Relaxed structures: P21/m Zn3Mo2O9(001) on P63mc CdSe(11-20)

1 cell of Zn3Mo2O9(001) on 1 of CdSe(11-20), with [010] along [0001]; the film is strained by −0.6% and −2.9% in the plane and +1.6% along its normal. The learned potential PET-MAD placed the film on the substrate, for up to three pairs of terminations. DFT then relaxed up to 6 Å on each side of the interface, with the rest of the substrate held and the rest of the film rigid, and the same atoms of each slab alone.

The interface (22 Cd, 12 Mo, 54 O, 22 Se and 18 Zn atoms), relaxed in r2SCAN+rVV10:
128
Lattice="7.0487 0 0 0 7.4971 0 0 0 60.48" pbc="T T F"
Se 0.739 2.359 7.912
Se 4.264 5.131 7.912
Cd 3.142 2.926 8.609
Cd 6.669 4.565 8.607
Cd 7.027 1.241 10.154
Se 4.348 1.275 10.248
Se 0.823 6.218 10.247
Cd 3.5 6.252 10.153
Se 0.837 2.482 12.361
Cd 3.493 2.511 12.428
Se 4.361 5.013 12.362
Cd 7.017 4.984 12.429
Se 4.394 1.25 14.548
Cd 7.047 1.25 14.548
Se 0.87 6.248 14.548
Cd 3.523 6.248 14.548
Se 0.87 2.499 16.713
Cd 3.523 2.499 16.713
Se 4.394 4.998 16.713
Cd 7.047 4.998 16.713
Se 4.394 1.25 18.877
Cd 7.047 1.25 18.877
Se 0.87 6.248 18.877
Cd 3.523 6.248 18.877
Se 0.87 2.499 21.041
Cd 3.523 2.499 21.041
Se 4.394 4.998 21.041
Cd 7.047 4.998 21.041
Se 4.394 1.25 23.205
Cd 7.047 1.25 23.205
Se 0.87 6.248 23.205
Cd 3.523 6.248 23.205
Se 0.896 2.531 25.321
Cd 3.546 2.498 25.371
Cd 0.01 5.024 25.384
Se 4.406 5.003 25.368
Cd 0.024 1.27 27.452
Se 4.414 1.253 27.541
Cd 3.535 6.231 27.531
Se 0.873 6.263 27.554
Cd 3.412 2.66 29.54
Se 0.772 2.54 29.614
Cd 6.86 5.031 29.661
Se 4.232 5.149 29.814
O 6.886 6.937 31.04
Zn 1.447 0.534 31.096
O 3.382 0.979 31.128
Zn 4.992 7.427 31.133
O 6.917 4.106 32.377
O 1.992 6.279 32.71
O 5.497 1.627 32.779
Zn 6.982 6.036 32.765
O 1.301 1.615 32.891
Zn 3.426 1.808 32.928
O 4.849 6.307 32.876
O 3.408 3.767 33.019
Mo 6.898 2.585 33.27
Mo 3.382 5.473 33.45
O 6.946 6.004 34.675
O 3.402 1.311 34.838
O 6.856 2.937 34.988
O 3.316 5.589 35.199
Mo 6.905 6.259 36.401
Mo 3.378 1.723 36.547
O 6.91 0.476 36.723
Zn 6.905 2.398 36.889
O 4.827 2.64 37.002
O 1.937 2.653 36.999
Zn 3.382 5.856 37.128
O 1.299 5.559 37.166
O 5.461 5.561 37.168
O 3.372 0.266 37.52
O 6.904 3.262 38.639
Zn 1.617 4.013 38.692
Zn 5.139 4.002 38.693
O 3.381 4.757 38.746
O 6.909 0.253 39.867
O 4.823 2.449 40.211
O 1.939 2.459 40.216
Zn 6.906 2.158 40.253
O 1.295 5.361 40.391
O 5.461 5.364 40.389
Zn 3.38 5.614 40.501
O 3.371 0.037 40.662
Mo 6.904 6.292 40.84
Mo 3.379 1.753 40.98
O 6.902 2.275 42.194
O 3.379 5.037 42.372
O 6.9 6.692 42.555
O 3.384 1.964 42.726
Mo 6.905 2.478 43.94
Mo 3.378 5.439 44.086
O 6.91 4.193 44.262
Zn 6.905 6.115 44.428
O 1.937 6.369 44.538
O 4.827 6.356 44.541
O 1.299 1.778 44.705
O 5.461 1.78 44.706
Zn 3.382 2.075 44.667
O 3.372 3.982 45.059
Zn 1.617 0.232 46.231
Zn 5.139 0.221 46.232
O 6.904 6.978 46.178
O 3.381 0.976 46.285
O 6.909 3.969 47.406
O 1.94 6.146 47.684
O 4.822 6.139 47.68
Zn 6.905 5.889 47.819
O 1.282 1.526 47.969
O 5.477 1.529 47.964
O 3.374 3.661 48.015
Zn 3.38 1.735 48.102
Mo 6.904 2.5 48.365
Mo 3.38 5.368 48.368
O 6.902 6.059 49.77
O 3.381 1.32 50.008
O 6.902 2.953 50.066
O 3.382 5.543 50.102
Mo 6.903 6.11 51.533
Mo 3.381 1.622 51.745
Zn 6.904 2.223 51.847
O 6.907 0.31 51.998
Zn 3.377 5.723 51.998
O 1.868 2.466 52.178
O 4.896 2.46 52.184
O 1.363 5.394 52.163
O 5.394 5.396 52.166
O 3.376 0.06 52.562

The strained slab of P21/m Zn3Mo2O9(001) alone (12 Mo, 54 O and 18 Zn atoms), relaxed in r2SCAN+rVV10:
84
Lattice="7.0487 0 0 0 7.4971 0 0 0 34.56" pbc="T T F"
O 6.905 7.185 6.573
Zn 1.621 0.275 6.738
Zn 5.141 0.275 6.738
O 3.381 0.894 6.655
O 6.905 4.07 7.764
Zn 6.906 5.986 8.111
O 1.949 6.207 8.137
O 4.813 6.205 8.135
O 1.287 1.656 8.334
O 5.475 1.656 8.335
Zn 3.381 1.826 8.366
O 3.38 3.753 8.495
Mo 6.905 2.623 8.752
Mo 3.381 5.458 8.873
O 6.908 6.032 10.075
O 3.383 1.285 10.258
O 6.907 3.053 10.453
O 3.383 5.654 10.612
Mo 6.91 6.253 11.815
Mo 3.383 1.717 11.96
O 6.915 0.471 12.136
Zn 6.909 2.393 12.303
O 1.942 2.647 12.412
O 4.832 2.634 12.415
Zn 3.387 5.85 12.541
O 1.304 5.553 12.579
O 5.466 5.556 12.581
O 3.376 0.26 12.933
O 6.909 3.256 14.053
Zn 1.621 4.007 14.105
Zn 5.144 3.996 14.106
O 3.386 4.752 14.159
O 6.913 0.247 15.28
O 4.827 2.443 15.624
O 1.944 2.453 15.63
Zn 6.91 2.152 15.666
O 1.3 5.355 15.804
O 5.466 5.359 15.802
Zn 3.385 5.608 15.914
O 3.376 0.032 16.076
Mo 6.908 6.287 16.253
Mo 3.384 1.748 16.393
O 6.907 2.27 17.607
O 3.384 5.032 17.785
O 6.905 6.686 17.968
O 3.389 1.958 18.139
Mo 6.91 2.473 19.354
Mo 3.383 5.433 19.499
O 6.915 4.187 19.675
Zn 6.909 6.109 19.842
O 1.942 6.363 19.951
O 4.832 6.351 19.954
O 1.304 1.772 20.118
O 5.466 1.775 20.12
Zn 3.387 2.069 20.08
O 3.376 3.976 20.472
Zn 1.621 0.227 21.644
Zn 5.144 0.215 21.645
O 6.909 6.972 21.591
O 3.386 0.971 21.698
O 6.913 3.963 22.819
O 1.945 6.141 23.097
O 4.827 6.134 23.093
Zn 6.91 5.884 23.232
O 1.286 1.52 23.382
O 5.482 1.523 23.378
O 3.379 3.655 23.429
Zn 3.385 1.729 23.515
Mo 6.909 2.494 23.778
Mo 3.384 5.362 23.781
O 6.907 6.054 25.183
O 3.386 1.314 25.421
O 6.907 2.947 25.479
O 3.387 5.537 25.515
Mo 6.908 6.104 26.946
Mo 3.386 1.617 27.158
Zn 6.909 2.217 27.26
O 6.912 0.305 27.411
Zn 3.382 5.718 27.412
O 1.873 2.46 27.591
O 4.901 2.454 27.597
O 1.367 5.388 27.576
O 5.399 5.391 27.579
O 3.381 0.055 27.976

The strained slab of P21/m Zn3Mo2O9(001) alone (12 Mo, 54 O and 18 Zn atoms), relaxed in r2SCAN+rVV10:
84
Lattice="7.0487 0 0 0 7.4971 0 0 0 35.84" pbc="T T F"
O 4.512 1.1 6.586
O 0.986 5.26 6.713
O 0.988 0.343 7.879
Mo 4.512 1.716 8.152
Mo 0.987 6.083 8.185
O 2.979 2.65 8.465
O 6.045 2.651 8.464
Zn 0.988 2.067 8.608
O 2.488 5.585 9.078
O 6.536 5.586 9.08
O 4.513 0.35 9.297
Zn 4.512 5.989 9.357
O 0.988 2.969 10.317
Zn 2.725 3.791 10.294
Zn 6.299 3.79 10.294
O 4.512 4.46 10.5
O 0.989 7.461 11.563
O 3.086 2.189 11.925
O 5.938 2.187 11.92
Zn 0.988 1.888 11.951
O 2.408 5.017 12.11
O 6.617 5.017 12.109
Zn 4.513 5.277 12.255
O 4.51 7.215 12.337
Mo 0.988 5.986 12.534
Mo 4.513 1.447 12.673
O 0.987 1.969 13.887
O 4.513 4.731 14.065
O 0.985 6.386 14.249
O 4.518 1.658 14.419
Mo 0.99 2.172 15.634
Mo 4.511 5.133 15.78
O 0.995 3.887 15.956
Zn 0.989 5.808 16.122
O 5.96 6.05 16.234
O 3.07 6.063 16.231
O 2.432 1.472 16.398
O 6.595 1.474 16.4
Zn 4.516 1.769 16.361
O 4.505 3.676 16.752
O 0.989 6.672 17.872
Zn 2.75 7.423 17.924
Zn 6.272 7.412 17.925
O 4.514 0.67 17.978
O 0.993 3.663 19.099
O 3.072 5.869 19.449
O 5.956 5.859 19.444
Zn 0.99 5.568 19.485
O 2.428 1.274 19.623
O 6.595 1.277 19.621
Zn 4.513 1.527 19.733
O 4.504 3.448 19.895
Mo 0.988 2.205 20.073
Mo 4.513 5.163 20.212
O 0.987 5.685 21.426
O 4.513 0.95 21.604
O 0.985 2.605 21.788
O 4.518 5.374 21.958
Mo 0.99 5.888 23.173
Mo 4.511 1.352 23.319
O 0.995 0.106 23.495
Zn 0.989 2.048 23.604
O 3.089 2.314 23.742
O 5.94 2.304 23.747
O 2.419 5.155 23.926
O 6.607 5.159 23.927
Zn 4.513 5.45 23.896
O 4.505 7.372 24.283
O 0.988 2.877 25.351
O 4.513 4.37 25.529
Zn 6.249 3.548 25.557
Zn 2.772 3.558 25.557
Zn 0.987 1.37 26.535
O 0.986 7.005 26.535
O 3.001 1.769 26.799
O 6.022 1.767 26.799
Zn 4.513 5.299 27.224
O 2.524 4.714 27.374
O 6.498 4.71 27.376
Mo 4.511 1.275 27.683
Mo 0.986 5.641 27.68
O 4.512 7.014 27.977
O 4.509 2.098 29.155
O 0.984 6.253 29.248

The interface (22 Cd, 12 Mo, 54 O, 22 Se and 18 Zn atoms), relaxed in r2SCAN+rVV10:
128
Lattice="7.0487 0 0 0 7.4971 0 0 0 60.48" pbc="T T F"
Se 0.739 2.359 7.757
Se 4.264 5.131 7.757
Cd 3.142 2.926 8.453
Cd 6.669 4.565 8.452
Cd 7.027 1.241 9.998
Cd 3.5 6.252 9.998
Se 4.348 1.275 10.093
Se 0.823 6.218 10.092
Se 0.837 2.482 12.206
Se 4.361 5.013 12.207
Cd 3.493 2.511 12.273
Cd 7.017 4.984 12.273
Se 4.394 1.25 14.393
Cd 7.047 1.25 14.393
Se 0.87 6.248 14.393
Cd 3.523 6.248 14.393
Se 0.87 2.499 16.557
Cd 3.523 2.499 16.557
Se 4.394 4.998 16.557
Cd 7.047 4.998 16.557
Se 4.394 1.25 18.721
Cd 7.047 1.25 18.721
Se 0.87 6.248 18.721
Cd 3.523 6.248 18.721
Se 0.87 2.499 20.886
Cd 3.523 2.499 20.886
Se 4.394 4.998 20.886
Cd 7.047 4.998 20.886
Se 4.394 1.25 23.05
Cd 7.047 1.25 23.05
Se 0.87 6.248 23.05
Cd 3.523 6.248 23.05
Se 0.871 2.517 25.182
Cd 3.515 2.518 25.193
Se 4.383 5.014 25.225
Cd 7.033 5.006 25.205
Cd 7.044 1.224 27.313
Se 4.412 1.257 27.337
Cd 3.465 6.307 27.343
Se 0.844 6.251 27.368
Cd 3.483 2.694 29.303
Se 0.894 2.548 29.366
Cd 6.864 4.877 29.356
Se 4.308 5.122 29.533
O 1.371 7.398 31.375
O 3.31 2.123 31.499
Zn 1.139 1.836 31.709
O 6.731 5.111 31.652
O 6.156 2.096 31.968
Zn 4.566 5.263 32.001
O 2.525 4.945 32.247
O 4.688 7.183 32.244
Mo 1.103 5.966 32.363
Mo 4.636 1.417 32.503
O 1.325 1.936 33.641
O 4.846 4.657 33.83
O 0.829 6.457 34.028
O 4.392 1.699 34.214
Mo 1.111 2.183 35.367
Mo 4.643 5.112 35.519
O 1.03 3.91 35.65
O 3.174 6.072 35.832
Zn 1.089 5.823 35.857
O 6.688 1.417 36.007
Zn 4.614 1.754 36.128
O 6.016 6.088 36.051
O 2.477 1.489 36.261
O 4.62 3.659 36.499
O 1.103 6.655 37.619
O 4.629 0.653 37.726
Zn 2.865 7.406 37.671
Zn 6.387 7.395 37.673
O 1.108 3.645 38.846
Zn 1.105 5.551 39.232
O 6.071 5.842 39.191
O 3.187 5.852 39.196
O 2.543 1.257 39.37
O 6.709 1.26 39.369
Zn 4.628 1.51 39.481
O 4.619 3.43 39.642
Mo 1.103 2.188 39.82
Mo 4.627 5.146 39.96
O 1.101 5.668 41.174
O 4.627 0.933 41.352
O 1.099 2.588 41.535
O 4.632 5.357 41.705
Mo 1.104 5.871 42.92
Mo 4.626 1.335 43.066
O 1.109 0.088 43.242
Zn 1.104 2.01 43.408
O 3.185 2.265 43.518
O 6.075 2.252 43.521
Zn 4.63 5.468 43.647
O 2.547 5.171 43.685
O 6.71 5.173 43.686
O 4.62 7.375 44.039
O 1.103 2.874 45.158
Zn 2.865 3.625 45.21
Zn 6.387 3.614 45.212
O 4.629 4.369 45.265
O 1.108 7.362 46.385
O 3.187 2.071 46.735
O 6.071 2.061 46.73
Zn 1.105 1.77 46.771
O 2.543 4.973 46.909
O 6.709 4.976 46.908
Zn 4.628 5.226 47.02
O 4.619 7.147 47.181
Mo 1.103 5.904 47.359
Mo 4.627 1.365 47.499
O 1.097 1.984 48.702
O 4.629 4.562 48.858
O 1.1 6.337 49.06
O 4.633 1.572 49.237
Mo 1.103 2.161 50.445
Mo 4.627 5 50.559
O 1.116 3.861 50.834
Zn 1.104 5.784 50.951
O 6.068 5.947 50.981
O 3.193 5.958 50.972
O 2.541 1.423 51.176
O 6.713 1.431 51.184
Zn 4.626 1.643 51.205
O 4.617 3.553 51.543
O 1.102 6.741 52.647
Zn 2.865 7.345 52.581
Zn 6.389 7.346 52.583
O 4.628 0.43 52.73

The strained slab of P21/m Zn3Mo2O9(001) alone (12 Mo, 54 O and 18 Zn atoms), relaxed in r2SCAN+rVV10:
84
Lattice="7.0487 0 0 0 7.4971 0 0 0 34.56" pbc="T T F"
O 1.099 0.071 6.569
O 3.119 2.237 6.985
O 6.129 2.236 6.983
O 2.61 5.164 6.962
O 6.636 5.165 6.959
Zn 1.099 1.906 7.141
O 4.623 7.316 7.181
Zn 4.623 5.402 7.295
Mo 1.099 6.011 7.395
Mo 4.624 1.522 7.625
O 1.098 2.067 9.039
O 4.625 4.673 9.078
O 1.097 6.316 9.131
O 4.626 1.592 9.386
Mo 1.1 2.269 10.773
Mo 4.622 5.129 10.78
Zn 1.1 5.907 11.043
O 1.103 3.981 11.107
O 3.201 6.116 11.172
O 6.046 6.11 11.177
Zn 4.626 1.742 11.333
O 2.537 1.489 11.464
O 6.713 1.492 11.467
O 4.616 3.661 11.741
O 1.1 6.657 12.861
Zn 2.862 7.408 12.913
Zn 6.384 7.397 12.914
O 4.626 0.655 12.967
O 1.105 3.648 14.088
O 6.068 5.844 14.432
O 3.183 5.854 14.438
Zn 1.102 5.553 14.474
O 2.54 1.259 14.612
O 6.706 1.263 14.61
Zn 4.625 1.512 14.722
O 4.616 3.433 14.884
Mo 1.1 2.191 15.062
Mo 4.624 5.149 15.201
O 1.098 5.671 16.415
O 4.624 0.936 16.593
O 1.096 2.59 16.776
O 4.629 5.359 16.947
Mo 1.101 5.874 18.162
Mo 4.623 1.337 18.308
O 1.106 0.091 18.483
Zn 1.101 2.013 18.65
O 3.182 2.267 18.759
O 6.072 2.254 18.762
O 2.544 5.173 18.926
O 6.706 5.176 18.928
Zn 4.627 5.47 18.889
O 4.616 7.377 19.28
O 1.1 2.876 20.4
Zn 2.862 3.628 20.452
Zn 6.384 3.616 20.453
O 4.626 4.372 20.506
O 1.105 7.364 21.627
Zn 1.102 1.772 22.013
O 3.183 2.073 21.977
O 6.068 2.063 21.971
O 6.706 4.979 22.149
O 2.54 4.976 22.151
Zn 4.625 5.228 22.261
O 4.616 7.149 22.423
Mo 1.1 5.907 22.601
Mo 4.624 1.368 22.74
O 1.094 1.987 23.944
O 4.625 4.565 24.1
O 1.096 6.34 24.302
O 4.629 1.575 24.478
Mo 1.1 2.163 25.686
Mo 4.624 5.002 25.8
O 1.113 3.864 26.076
Zn 1.101 5.786 26.192
O 6.065 5.949 26.223
O 3.189 5.961 26.214
O 2.538 1.425 26.418
O 6.71 1.434 26.426
Zn 4.623 1.646 26.446
O 4.614 3.556 26.785
Zn 2.862 7.347 27.823
Zn 6.386 7.349 27.825
O 1.099 6.743 27.888
O 4.624 0.432 27.972
